Relaxed structures from a DFT study of a neutral Ge atom on Si's site in clean Si(001)-2×1, strained by +3.0% in its plane

They can include metastable forms and reference structures, such as a clean host or a free molecule. Learned potentials proposed many of the starting structures, and made any amorphous part.

A slab (GeH32Si223), relaxed in r2SCAN+rVV10 with the first 64 atoms held:
256
Lattice="15.836 0 0 0 15.836 0 0 0 30" pbc="T T F"
H 1.154 1.98 6
H 2.805 1.98 6
H 5.113 1.98 6
H 6.764 1.98 6
H 9.072 1.98 6
H 10.723 1.98 6
H 13.031 1.98 6
H 14.682 1.98 6
H 1.154 5.939 6
H 2.805 5.939 6
H 5.113 5.939 6
H 6.764 5.939 6
H 9.072 5.939 6
H 10.723 5.939 6
H 13.031 5.939 6
H 14.682 5.939 6
H 1.154 9.898 6
H 2.805 9.898 6
H 5.113 9.898 6
H 6.764 9.898 6
H 9.072 9.898 6
H 10.723 9.898 6
H 13.031 9.898 6
H 14.682 9.898 6
H 1.154 13.857 6
H 2.805 13.857 6
H 5.113 13.857 6
H 6.764 13.857 6
H 9.072 13.857 6
H 10.723 13.857 6
H 13.031 13.857 6
H 14.682 13.857 6
Si 0 1.98 6.942
Si 3.959 1.98 6.942
Si 7.918 1.98 6.942
Si 11.877 1.98 6.942
Si 0 5.939 6.942
Si 3.959 5.939 6.942
Si 7.918 5.939 6.942
Si 11.877 5.939 6.942
Si 0 9.898 6.942
Si 3.959 9.898 6.942
Si 7.918 9.898 6.942
Si 11.877 9.898 6.942
Si 0 13.857 6.942
Si 3.959 13.857 6.942
Si 7.918 13.857 6.942
Si 11.877 13.857 6.942
Si 0 0 8.273
Si 3.959 0 8.273
Si 7.918 0 8.273
Si 11.877 0 8.273
Si 0 3.959 8.273
Si 3.959 3.959 8.273
Si 7.918 3.959 8.273
Si 11.877 3.959 8.273
Si 0 7.918 8.273
Si 3.959 7.918 8.273
Si 7.918 7.918 8.273
Si 11.877 7.918 8.273
Si 0 11.877 8.273
Si 3.959 11.877 8.273
Si 7.918 11.877 8.273
Si 11.877 11.877 8.273
Si 1.979 0 9.597
Si 5.938 0 9.605
Si 9.897 0 9.597
Si 13.856 0 9.605
Si 1.98 3.959 9.597
Si 5.939 3.959 9.605
Si 9.898 3.959 9.597
Si 13.857 3.959 9.605
Si 1.979 7.918 9.597
Si 5.938 7.918 9.605
Si 9.897 7.918 9.597
Si 13.856 7.918 9.605
Si 1.98 11.877 9.597
Si 5.939 11.877 9.605
Si 9.898 11.877 9.597
Si 13.857 11.877 9.605
Si 1.98 1.98 10.922
Si 5.939 1.98 10.936
Si 9.897 1.98 10.921
Si 13.856 1.98 10.936
Si 1.98 5.939 10.921
Si 5.939 5.939 10.936
Si 9.897 5.939 10.921
Si 13.856 5.939 10.936
Si 1.98 9.897 10.922
Si 5.939 9.897 10.936
Si 9.897 9.897 10.921
Si 13.856 9.898 10.936
Si 1.98 13.856 10.921
Si 5.939 13.857 10.936
Si 9.897 13.856 10.921
Si 13.856 13.856 10.936
Si 0.009 1.979 12.256
Si 3.951 1.98 12.257
Si 7.927 1.98 12.257
Si 11.868 1.98 12.257
Si 0.009 5.938 12.256
Si 3.951 5.939 12.257
Si 7.927 5.938 12.257
Si 11.868 5.939 12.257
Si 0.009 9.897 12.256
Si 3.951 9.898 12.257
Si 7.927 9.897 12.257
Si 11.868 9.898 12.257
Si 0.008 13.856 12.256
Si 3.951 13.857 12.257
Si 7.927 13.856 12.257
Si 11.868 13.857 12.257
Si 0.015 -0.001 13.583
Si 3.951 0 13.585
Si 7.934 0 13.585
Si 11.868 0 13.585
Si 0.008 3.959 13.585
Si 3.944 3.96 13.584
Si 7.926 3.959 13.586
Si 11.861 3.959 13.585
Si 0.015 7.918 13.584
Si 3.951 7.918 13.586
Si 7.934 7.918 13.585
Si 11.868 7.918 13.586
Si 0.008 11.877 13.584
Si 3.944 11.877 13.585
Si 7.926 11.877 13.586
Si 11.861 11.877 13.585
Si 1.983 -0.001 14.939
Si 5.944 0 14.886
Si 9.901 0 14.941
Si 13.862 0 14.884
Si 1.976 3.959 14.94
Si 5.933 3.959 14.886
Si 9.893 3.959 14.942
Si 13.851 3.959 14.885
Si 1.984 7.918 14.94
Si 5.944 7.918 14.886
Si 9.901 7.918 14.942
Si 13.862 7.918 14.885
Si 1.976 11.878 14.939
Si 5.934 11.877 14.886
Si 9.893 11.877 14.942
Si 13.851 11.877 14.885
Si 5.939 1.98 16.202
Si 13.856 1.979 16.2
Si 5.939 5.938 16.203
Si 13.856 5.939 16.202
Si 5.939 9.897 16.203
Si 13.857 9.898 16.2
Si 5.94 13.856 16.203
Si 13.857 13.857 16.201
Si 1.978 1.979 16.279
Si 9.897 1.98 16.282
Si 1.979 5.939 16.281
Si 9.897 5.938 16.283
Si 1.979 9.898 16.279
Si 9.897 9.897 16.282
Si 1.981 13.857 16.28
Si 9.897 13.857 16.282
Si 4 1.977 17.567
Si 7.875 1.981 17.572
Si 11.92 1.978 17.568
Si 15.793 1.98 17.568
Si 4.001 5.939 17.57
Si 7.875 5.938 17.572
Si 11.92 5.939 17.571
Si 15.793 5.939 17.569
Si 4 9.898 17.567
Si 7.876 9.897 17.572
Si 11.921 9.897 17.568
Si 15.793 9.899 17.568
Si 4.003 13.857 17.57
Si 7.876 13.856 17.572
Si 11.92 13.857 17.569
Si 15.795 13.857 17.567
Si 3.991 0 18.9
Si 7.836 0.001 18.897
Si 11.91 0 18.899
Si 15.755 0 18.892
Si 4.037 3.956 18.891
Si 7.885 3.96 18.904
Si 11.96 3.957 18.894
Si 15.802 3.959 18.898
Si 3.988 7.92 18.897
Si 7.835 7.916 18.9
Si 11.91 7.919 18.9
Si 15.753 7.919 18.893
Si 4.043 11.876 18.895
Si 7.887 11.876 18.902
Si 11.961 11.877 18.893
Si 15.806 11.878 18.897
Si 1.945 0 20.096
Si 9.864 0.002 20.097
Si 2.011 3.958 20.095
Si 9.934 3.958 20.099
Si 1.943 7.92 20.095
Si 9.865 7.918 20.1
Si 2.016 11.878 20.096
Si 9.936 11.875 20.097
Si 13.83 0 20.348
Si 5.96 3.956 20.348
Si 13.888 11.879 20.347
Si 5.91 0 20.353
Si 13.885 3.96 20.351
Si 5.904 7.921 20.35
Si 13.828 7.919 20.35
Si 5.968 11.875 20.353
Si 1.979 1.98 21.388
Si 9.901 1.979 21.394
Si 1.968 5.939 21.384
Si 9.914 5.937 21.386
Si 1.981 9.898 21.389
Si 9.902 9.897 21.393
Si 1.981 13.857 21.388
Si 9.901 13.856 21.387
Si 5.937 1.98 21.735
Si 13.859 1.978 21.728
Si 5.897 5.936 21.716
Si 13.854 5.94 21.732
Si 5.942 9.897 21.738
Si 13.861 9.901 21.727
Si 5.938 13.856 21.731
Si 13.86 13.858 21.728
Si 0.132 1.88 22.916
Si 8.052 1.873 22.921
Si 3.824 2.079 22.919
Si 11.752 2.08 22.92
Si 3.805 5.839 22.915
Si 11.747 5.845 22.921
Si 0.128 6.036 22.916
Si 0.133 9.801 22.916
Si 8.057 9.805 22.925
Si 3.826 9.996 22.919
Si 11.755 10.002 22.918
Si 3.826 13.76 22.918
Si 11.748 13.762 22.914
Si 8.052 13.949 22.914
Si 0.134 13.954 22.916
Ge 8.024 6.034 22.951
Si 2.947 0.001 23.63
Si 10.876 0.003 23.634
Si 1.006 3.958 23.629
Si 2.941 7.921 23.629
Si 10.875 7.931 23.636
Si 1.012 11.878 23.629
Si 8.936 11.88 23.629
Si 8.945 3.93 23.661
Si 0.725 -0.001 24.271
Si 3.226 3.959 24.274
Si 11.175 3.957 24.285
Si 0.72 7.919 24.269
Si 8.66 7.958 24.326
Si 3.233 11.878 24.272
Si 11.16 11.883 24.274
Si 8.652 15.828 24.262

A slab (GeH32Si223), relaxed in r2SCAN+rVV10 with the first 64 atoms held:
256
Lattice="15.836 0 0 0 15.836 0 0 0 30" pbc="T T F"
H 1.154 1.98 6
H 2.805 1.98 6
H 5.113 1.98 6
H 6.764 1.98 6
H 9.072 1.98 6
H 10.723 1.98 6
H 13.031 1.98 6
H 14.682 1.98 6
H 1.154 5.939 6
H 2.805 5.939 6
H 5.113 5.939 6
H 6.764 5.939 6
H 9.072 5.939 6
H 10.723 5.939 6
H 13.031 5.939 6
H 14.682 5.939 6
H 1.154 9.898 6
H 2.805 9.898 6
H 5.113 9.898 6
H 6.764 9.898 6
H 9.072 9.898 6
H 10.723 9.898 6
H 13.031 9.898 6
H 14.682 9.898 6
H 1.154 13.857 6
H 2.805 13.857 6
H 5.113 13.857 6
H 6.764 13.857 6
H 9.072 13.857 6
H 10.723 13.857 6
H 13.031 13.857 6
H 14.682 13.857 6
Si 0 1.98 6.942
Si 3.959 1.98 6.942
Si 7.918 1.98 6.942
Si 11.877 1.98 6.942
Si 0 5.939 6.942
Si 3.959 5.939 6.942
Si 7.918 5.939 6.942
Si 11.877 5.939 6.942
Si 0 9.898 6.942
Si 3.959 9.898 6.942
Si 7.918 9.898 6.942
Si 11.877 9.898 6.942
Si 0 13.857 6.942
Si 3.959 13.857 6.942
Si 7.918 13.857 6.942
Si 11.877 13.857 6.942
Si 0 0 8.273
Si 3.959 0 8.273
Si 7.918 0 8.273
Si 11.877 0 8.273
Si 0 3.959 8.273
Si 3.959 3.959 8.273
Si 7.918 3.959 8.273
Si 11.877 3.959 8.273
Si 0 7.918 8.273
Si 3.959 7.918 8.273
Si 7.918 7.918 8.273
Si 11.877 7.918 8.273
Si 0 11.877 8.273
Si 3.959 11.877 8.273
Si 7.918 11.877 8.273
Si 11.877 11.877 8.273
Si 1.98 0 9.597
Si 5.939 0 9.605
Si 9.898 0 9.597
Si 13.857 0 9.605
Si 1.979 3.959 9.597
Si 5.938 3.959 9.605
Si 9.897 3.959 9.597
Si 13.856 3.959 9.605
Si 1.98 7.918 9.597
Si 5.939 7.918 9.605
Si 9.898 7.918 9.597
Si 13.857 7.918 9.605
Si 1.979 11.877 9.597
Si 5.938 11.877 9.605
Si 9.897 11.877 9.597
Si 13.856 11.877 9.605
Si 1.98 1.98 10.922
Si 5.938 1.98 10.936
Si 9.897 1.98 10.922
Si 13.856 1.98 10.936
Si 1.98 5.939 10.922
Si 5.938 5.939 10.936
Si 9.897 5.938 10.922
Si 13.856 5.939 10.936
Si 1.979 9.897 10.922
Si 5.938 9.897 10.936
Si 9.897 9.897 10.922
Si 13.856 9.897 10.936
Si 1.979 13.857 10.921
Si 5.938 13.857 10.936
Si 9.898 13.856 10.921
Si 13.856 13.857 10.935
Si 0.009 1.979 12.257
Si 3.95 1.98 12.257
Si 7.927 1.979 12.257
Si 11.868 1.98 12.257
Si 0.009 5.938 12.257
Si 3.95 5.939 12.257
Si 7.927 5.938 12.257
Si 11.868 5.939 12.257
Si 0.009 9.897 12.257
Si 3.95 9.898 12.257
Si 7.926 9.897 12.257
Si 11.868 9.898 12.257
Si 0.008 13.856 12.256
Si 3.95 13.857 12.256
Si 7.927 13.856 12.256
Si 11.869 13.857 12.256
Si 0.008 -0.001 13.585
Si 3.944 0 13.584
Si 7.926 0 13.585
Si 11.862 0 13.584
Si 0.016 3.959 13.585
Si 3.951 3.959 13.586
Si 7.933 3.959 13.585
Si 11.868 3.96 13.586
Si 0.008 7.917 13.586
Si 3.944 7.918 13.585
Si 7.926 7.918 13.586
Si 11.861 7.918 13.585
Si 0.015 11.877 13.584
Si 3.951 11.877 13.585
Si 7.933 11.877 13.584
Si 11.869 11.878 13.585
Si 1.975 -0.001 14.939
Si 5.933 0 14.886
Si 9.894 -0.001 14.94
Si 13.851 0 14.886
Si 1.984 3.959 14.941
Si 5.944 3.959 14.886
Si 9.901 3.959 14.941
Si 13.862 3.959 14.886
Si 1.976 7.918 14.941
Si 5.933 7.918 14.886
Si 9.893 7.918 14.941
Si 13.851 7.918 14.886
Si 1.983 11.878 14.94
Si 5.944 11.877 14.886
Si 9.902 11.878 14.939
Si 13.862 11.877 14.886
Si 5.938 1.979 16.202
Si 13.856 1.98 16.203
Si 5.938 5.939 16.202
Si 13.857 5.939 16.202
Si 5.938 9.898 16.202
Si 13.857 9.897 16.203
Si 5.939 13.857 16.203
Si 13.856 13.857 16.202
Si 1.978 1.978 16.279
Si 9.898 1.978 16.28
Si 1.98 5.938 16.282
Si 9.897 5.939 16.282
Si 1.978 9.899 16.28
Si 9.899 9.899 16.279
Si 1.98 13.856 16.281
Si 9.897 13.857 16.281
Si 3.999 1.977 17.567
Si 7.877 1.977 17.568
Si 11.919 1.98 17.57
Si 15.793 1.979 17.57
Si 4.003 5.937 17.571
Si 7.874 5.94 17.571
Si 11.919 5.938 17.57
Si 15.794 5.94 17.57
Si 4 9.899 17.568
Si 7.878 9.9 17.567
Si 11.919 9.898 17.57
Si 15.794 9.897 17.57
Si 4.002 13.855 17.571
Si 7.875 13.858 17.571
Si 11.919 13.856 17.569
Si 15.794 13.857 17.568
Si 4.041 0 18.897
Si 7.886 0 18.901
Si 11.958 -0.001 18.894
Si 15.804 0 18.898
Si 3.988 3.955 18.898
Si 7.838 3.956 18.893
Si 11.908 3.959 18.901
Si 15.754 3.96 18.896
Si 4.039 7.921 18.893
Si 7.889 7.922 18.897
Si 11.959 7.917 18.895
Si 15.805 7.917 18.901
Si 3.992 11.876 18.901
Si 7.836 11.878 18.897
Si 11.909 11.877 18.899
Si 15.755 11.877 18.894
Si 2.013 0 20.098
Si 9.932 0.001 20.098
Si 1.944 3.959 20.1
Si 9.863 3.961 20.1
Si 2.014 7.915 20.101
Si 9.933 7.918 20.1
Si 1.945 11.875 20.097
Si 9.863 11.878 20.098
Si 13.885 -0.001 20.348
Si 5.909 3.932 20.338
Si 5.968 7.945 20.338
Si 13.828 11.878 20.348
Si 13.828 3.959 20.351
Si 13.885 7.918 20.351
Si 5.91 11.879 20.354
Si 5.967 15.834 20.354
Si 1.976 1.978 21.39
Si 9.898 1.981 21.39
Si 1.972 5.936 21.397
Si 9.905 5.94 21.396
Si 1.979 9.896 21.39
Si 9.901 9.899 21.39
Si 1.979 13.855 21.389
Si 9.898 13.857 21.39
Si 5.938 1.974 21.735
Si 13.856 1.977 21.726
Si 13.856 5.939 21.733
Si 5.939 9.903 21.735
Si 13.857 9.9 21.727
Si 5.938 13.857 21.733
Si 13.857 13.856 21.729
Ge 5.939 5.938 21.751
Si 3.821 1.889 22.919
Si 11.748 1.883 22.914
Si 0.127 2.073 22.916
Si 8.054 2.077 22.921
Si 0.125 5.84 22.922
Si 11.751 6.037 22.922
Si 3.823 9.801 22.921
Si 11.75 9.804 22.916
Si 0.13 9.994 22.914
Si 8.056 9.988 22.919
Si 0.131 13.757 22.916
Si 8.051 13.758 22.919
Si 3.826 13.956 22.918
Si 11.746 13.955 22.916
Si 8.087 5.835 22.952
Si 3.791 6.042 22.952
Si 10.877 3.958 23.639
Si 1 7.919 23.639
Si 2.947 11.879 23.631
Si 10.872 11.879 23.633
Si 1.007 15.834 23.631
Si 8.929 15.834 23.632
Si 2.932 3.958 23.651
Si 8.946 7.919 23.651
Si 3.229 0.003 24.266
Si 11.152 0.002 24.265
Si 8.659 3.945 24.293
Si 0.707 3.953 24.271
Si 3.218 7.932 24.292
Si 11.171 7.924 24.275
Si 0.724 11.875 24.266
Si 8.649 11.875 24.263

A slab (GeH32Si223), relaxed in r2SCAN+rVV10 with the first 64 atoms held:
256
Lattice="15.836 0 0 0 15.836 0 0 0 30" pbc="T T F"
H 1.154 1.98 6
H 2.805 1.98 6
H 5.113 1.98 6
H 6.764 1.98 6
H 9.072 1.98 6
H 10.723 1.98 6
H 13.031 1.98 6
H 14.682 1.98 6
H 1.154 5.939 6
H 2.805 5.939 6
H 5.113 5.939 6
H 6.764 5.939 6
H 9.072 5.939 6
H 10.723 5.939 6
H 13.031 5.939 6
H 14.682 5.939 6
H 1.154 9.898 6
H 2.805 9.898 6
H 5.113 9.898 6
H 6.764 9.898 6
H 9.072 9.898 6
H 10.723 9.898 6
H 13.031 9.898 6
H 14.682 9.898 6
H 1.154 13.857 6
H 2.805 13.857 6
H 5.113 13.857 6
H 6.764 13.857 6
H 9.072 13.857 6
H 10.723 13.857 6
H 13.031 13.857 6
H 14.682 13.857 6
Si 0 1.98 6.942
Si 3.959 1.98 6.942
Si 7.918 1.98 6.942
Si 11.877 1.98 6.942
Si 0 5.939 6.942
Si 3.959 5.939 6.942
Si 7.918 5.939 6.942
Si 11.877 5.939 6.942
Si 0 9.898 6.942
Si 3.959 9.898 6.942
Si 7.918 9.898 6.942
Si 11.877 9.898 6.942
Si 0 13.857 6.942
Si 3.959 13.857 6.942
Si 7.918 13.857 6.942
Si 11.877 13.857 6.942
Si 0 0 8.273
Si 3.959 0 8.273
Si 7.918 0 8.273
Si 11.877 0 8.273
Si 0 3.959 8.273
Si 3.959 3.959 8.273
Si 7.918 3.959 8.273
Si 11.877 3.959 8.273
Si 0 7.918 8.273
Si 3.959 7.918 8.273
Si 7.918 7.918 8.273
Si 11.877 7.918 8.273
Si 0 11.877 8.273
Si 3.959 11.877 8.273
Si 7.918 11.877 8.273
Si 11.877 11.877 8.273
Si 1.979 0 9.597
Si 5.938 0 9.605
Si 9.897 0 9.597
Si 13.856 0 9.604
Si 1.98 3.959 9.597
Si 5.939 3.959 9.605
Si 9.898 3.959 9.597
Si 13.857 3.959 9.605
Si 1.979 7.918 9.597
Si 5.938 7.918 9.605
Si 9.897 7.918 9.597
Si 13.856 7.918 9.605
Si 1.98 11.877 9.597
Si 5.939 11.877 9.605
Si 9.898 11.877 9.597
Si 13.857 11.877 9.604
Si 1.98 1.98 10.922
Si 5.939 1.98 10.936
Si 9.897 1.98 10.922
Si 13.856 1.98 10.936
Si 1.98 5.939 10.922
Si 5.939 5.939 10.936
Si 9.897 5.939 10.922
Si 13.856 5.939 10.936
Si 1.98 9.897 10.922
Si 5.939 9.897 10.936
Si 9.897 9.897 10.922
Si 13.856 9.897 10.936
Si 1.979 13.856 10.921
Si 5.939 13.857 10.935
Si 9.898 13.857 10.921
Si 13.856 13.857 10.935
Si 0.009 1.98 12.257
Si 3.95 1.98 12.257
Si 7.927 1.979 12.257
Si 11.868 1.98 12.257
Si 0.009 5.938 12.257
Si 3.95 5.939 12.257
Si 7.927 5.938 12.257
Si 11.868 5.939 12.257
Si 0.009 9.897 12.257
Si 3.95 9.898 12.257
Si 7.927 9.897 12.257
Si 11.868 9.897 12.257
Si 0.008 13.856 12.256
Si 3.95 13.857 12.256
Si 7.927 13.856 12.256
Si 11.869 13.857 12.256
Si 0.015 -0.001 13.584
Si 3.951 0 13.585
Si 7.933 0 13.584
Si 11.869 0 13.585
Si 0.008 3.959 13.586
Si 3.944 3.959 13.585
Si 7.926 3.959 13.586
Si 11.861 3.959 13.585
Si 0.016 7.918 13.585
Si 3.951 7.918 13.586
Si 7.933 7.918 13.585
Si 11.868 7.918 13.586
Si 0.008 11.877 13.585
Si 3.944 11.877 13.584
Si 7.926 11.877 13.585
Si 11.862 11.878 13.584
Si 1.983 -0.001 14.939
Si 5.944 0 14.886
Si 9.902 -0.001 14.94
Si 13.862 0 14.886
Si 1.976 3.959 14.941
Si 5.933 3.959 14.886
Si 9.893 3.959 14.941
Si 13.851 3.959 14.886
Si 1.984 7.918 14.941
Si 5.944 7.918 14.886
Si 9.901 7.918 14.941
Si 13.862 7.918 14.886
Si 1.975 11.878 14.939
Si 5.933 11.877 14.886
Si 9.894 11.878 14.94
Si 13.851 11.877 14.886
Si 5.939 1.979 16.202
Si 13.856 1.98 16.202
Si 5.939 5.938 16.203
Si 13.856 5.938 16.203
Si 5.939 9.898 16.202
Si 13.856 9.897 16.202
Si 5.939 13.857 16.203
Si 13.856 13.857 16.202
Si 1.978 1.978 16.279
Si 9.899 1.978 16.28
Si 1.98 5.939 16.282
Si 9.897 5.938 16.283
Si 1.978 9.899 16.279
Si 9.899 9.899 16.28
Si 1.98 13.857 16.281
Si 9.897 13.857 16.281
Si 4 1.977 17.567
Si 7.877 1.978 17.567
Si 11.92 1.978 17.57
Si 15.794 1.981 17.569
Si 4.003 5.939 17.571
Si 7.874 5.938 17.572
Si 11.919 5.939 17.57
Si 15.794 5.938 17.57
Si 3.999 9.899 17.567
Si 7.877 9.901 17.568
Si 11.919 9.896 17.57
Si 15.794 9.899 17.569
Si 4.002 13.857 17.571
Si 7.875 13.856 17.571
Si 11.919 13.857 17.569
Si 15.794 13.857 17.568
Si 3.991 0 18.901
Si 7.836 0 18.897
Si 11.909 -0.001 18.899
Si 15.755 0 18.894
Si 4.039 3.955 18.893
Si 7.889 3.955 18.898
Si 11.959 3.959 18.896
Si 15.805 3.96 18.9
Si 3.988 7.922 18.897
Si 7.838 7.922 18.893
Si 11.908 7.917 18.901
Si 15.754 7.918 18.895
Si 4.041 11.877 18.896
Si 7.886 11.877 18.902
Si 11.958 11.877 18.894
Si 15.804 11.878 18.898
Si 1.945 0.001 20.097
Si 9.863 0 20.098
Si 2.014 3.961 20.1
Si 9.933 3.958 20.1
Si 1.944 7.918 20.1
Si 9.863 7.916 20.1
Si 2.014 11.878 20.097
Si 9.932 11.876 20.098
Si 13.828 -0.002 20.348
Si 5.967 3.933 20.338
Si 5.909 7.944 20.338
Si 13.885 11.879 20.348
Si 13.886 3.96 20.351
Si 13.828 7.917 20.35
Si 5.967 11.88 20.354
Si 5.909 15.833 20.354
Si 1.979 1.98 21.39
Si 9.901 1.978 21.391
Si 1.972 5.94 21.395
Si 9.905 5.937 21.395
Si 1.977 9.899 21.39
Si 9.898 9.896 21.391
Si 1.979 13.858 21.389
Si 9.898 13.856 21.39
Si 5.938 1.974 21.736
Si 13.858 1.977 21.727
Si 13.857 5.939 21.732
Si 5.938 9.903 21.736
Si 13.856 9.9 21.727
Si 5.938 13.857 21.733
Si 13.857 13.857 21.729
Ge 5.938 5.939 21.751
Si 0.13 1.88 22.915
Si 8.055 1.888 22.92
Si 3.822 2.078 22.922
Si 11.75 2.075 22.916
Si 11.752 5.841 22.921
Si 0.126 6.037 22.921
Si 0.128 9.802 22.916
Si 8.054 9.799 22.921
Si 3.82 9.991 22.92
Si 11.748 9.995 22.914
Si 3.825 13.759 22.918
Si 11.746 13.76 22.916
Si 0.132 13.955 22.916
Si 8.05 13.953 22.918
Si 3.789 5.836 22.951
Si 8.087 6.041 22.951
Si 2.946 0 23.63
Si 10.872 0 23.633
Si 1.001 3.956 23.636
Si 2.93 7.921 23.649
Si 10.877 7.921 23.638
Si 1.008 11.877 23.629
Si 8.929 11.877 23.632
Si 8.946 3.957 23.651
Si 0.724 0 24.27
Si 8.65 0.001 24.261
Si 3.217 3.947 24.294
Si 11.171 3.954 24.273
Si 0.706 7.923 24.276
Si 8.659 7.931 24.293
Si 3.229 11.876 24.269
Si 11.153 11.877 24.265
